Relaxed crystal structures

ZrCu6Si2 (P4/mmm), relaxed in r2SCAN+rVV10:
{"group": "P4/mmm", "cell": {"a": 3.722, "c": 8.397}, "sites": [["Zr", "1a", 0, 0, 0], ["Cu", "1b", 0, 0, 0.5], ["Cu", "1d", 0.5, 0.5, 0.5], ["Cu", "4i", 0, 0.5, 0.2984], ["Si", "2h", 0.5, 0.5, 0.1367]]}

Rb3Pt4Tl4 (I-43m), relaxed in r2SCAN+rVV10:
{"group": "I-43m", "cell": {"a": 8.435}, "sites": [["Rb", "6b", 0, 0.5, 0.5], ["Pt", "8c", 0.1174, 0.1174, 0.1174], ["Tl", "8c", 0.2995, 0.2995, 0.2995]]}

K3Pt4Tl4 (I-43m), relaxed in r2SCAN+rVV10:
{"group": "I-43m", "cell": {"a": 8.347}, "sites": [["K", "6b", 0, 0.5, 0.5], ["Pt", "8c", 0.1183, 0.1183, 0.1183], ["Tl", "8c", 0.2998, 0.2998, 0.2998]]}

Rb3Pt4Tl4 (I-43m), relaxed in PBEsol:
{"group": "I-43m", "cell": {"a": 8.428}, "sites": [["Rb", "6b", 0, 0.5, 0.5], ["Pt", "8c", 0.1168, 0.1168, 0.1168], ["Tl", "8c", 0.2991, 0.2991, 0.2991]]}

Pd5Au7 (C2/m), relaxed in r2SCAN+rVV10:
{"group": "C2/m", "cell": {"a": 14.578, "b": 2.849, "c": 10.553, "beta": 117.81}, "sites": [["Pd", "2a", 0, 0, 0], ["Pd", "4i", 0.1675, 0, 0.501], ["Pd", "4i", 0.3053, 0, 0.2526], ["Au", "2d", 0, 0.5, 0.5], ["Au", "4i", 0.0296, 0, 0.7509], ["Au", "4i", 0.3328, 0, 0.9966], ["Au", "4i", 0.3596, 0, 0.7465]]}

LaPdIn4 (Cmcm), relaxed in r2SCAN+rVV10:
{"group": "Cmcm", "cell": {"a": 4.569, "b": 16.986, "c": 7.338}, "sites": [["La", "4c", 0, 0.3808, 0.25], ["Pd", "4c", 0, 0.7252, 0.25], ["In", "4a", 0, 0, 0], ["In", "4c", 0, 0.5697, 0.25], ["In", "8f", 0, 0.184, 0.05]]}

Pt5ZnAl2 (Cmmm), relaxed in r2SCAN+rVV10:
{"group": "Cmmm", "cell": {"a": 7.329, "b": 7.958, "c": 3.933}, "sites": [["Pt", "2a", 0, 0, 0], ["Pt", "4e", 0.25, 0.25, 0], ["Pt", "4h", 0.2797, 0, 0.5], ["Zn", "2b", 0.5, 0, 0], ["Al", "4j", 0, 0.2249, 0.5]]}

Pd5Au7 (C2/m), relaxed in r2SCAN+rVV10:
{"group": "C2/m", "cell": {"a": 8.984, "b": 4.004, "c": 11.354, "beta": 108.71}, "sites": [["Pd", "2a", 0, 0, 0], ["Au", "4i", 0.3354, 0, 0.0854], ["Au", "4i", 0.6671, 0, 0.1678], ["Pd", "4i", -0.0005, 0, 0.25], ["Pd", "4i", 0.3325, 0, 0.3336], ["Au", "4i", 0.6639, 0, 0.4146], ["Au", "2c", 0, 0, 0.5]]}
